Relaxed crystal structures

Sr3Bi2Te2S4 (R-3m), relaxed in r2SCAN+rVV10:
{"group": "R-3m", "cell": {"a": 4.261, "c": 61.873}, "sites": [["Sr", "3a", 0, 0, 0], ["Sr", "6c", 0, 0, 0.2773], ["Bi", "6c", 0, 0, 0.4458], ["Te", "6c", 0, 0, 0.1923], ["S", "6c", 0, 0, 0.0835], ["S", "6c", 0, 0, 0.3614]]}

SrTeS2 (P-421m), relaxed in r2SCAN+rVV10:
{"group": "P-42_1m", "cell": {"a": 7.102, "c": 3.893}, "sites": [["Sr", "2a", 0, 0, 0], ["Te", "2c", 0, 0.5, 0.12], ["S", "4e", 0.1968, 0.6968, 0.4954]]}

Bi2Te2S (C2/m), relaxed in r2SCAN+rVV10:
{"group": "C2/m", "cell": {"a": 15.481, "b": 4.235, "c": 9.863, "beta": 96.56}, "sites": [["Bi", "4i", 0.6306, 0, 0.4933], ["Bi", "4i", 0.191, 0, 0.1423], ["Te", "4i", 0.0333, 0, 0.3144], ["S", "4i", 0.7599, 0, 0.3481], ["Te", "4i", 0.381, 0, 0.0543]]}

Bi2Te3 (C2/m), relaxed in r2SCAN+rVV10:
{"group": "C2/m", "cell": {"a": 15.355, "b": 4.376, "c": 10.591, "beta": 95.61}, "sites": [["Bi", "4i", 0.6173, 0, 0.4623], ["Bi", "4i", 0.1922, 0, 0.1353], ["Te", "4i", 0.0286, 0, 0.2971], ["Te", "4i", 0.7796, 0, 0.3391], ["Te", "4i", 0.3787, 0, 0.0447]]}

Bi2Te3 (Immm), relaxed in r2SCAN+rVV10:
{"group": "Immm", "cell": {"a": 4.374, "b": 13.094, "c": 6.261}, "sites": [["Bi", "4g", 0, 0.3285, 0], ["Te", "2c", 0.5, 0.5, 0], ["Te", "4h", 0, 0.3403, 0.5]]}

Bi2Te2S (R3m), relaxed in r2SCAN+rVV10:
{"group": "R3m", "cell": {"a": 4.273, "c": 30.089}, "sites": [["Te", "3a", 0, 0, 0], ["Bi", "3a", 0, 0, 0.4049], ["Te", "3a", 0, 0, 0.7967], ["Bi", "3a", 0, 0, 0.5983], ["S", "3a", 0, 0, 0.222]]}
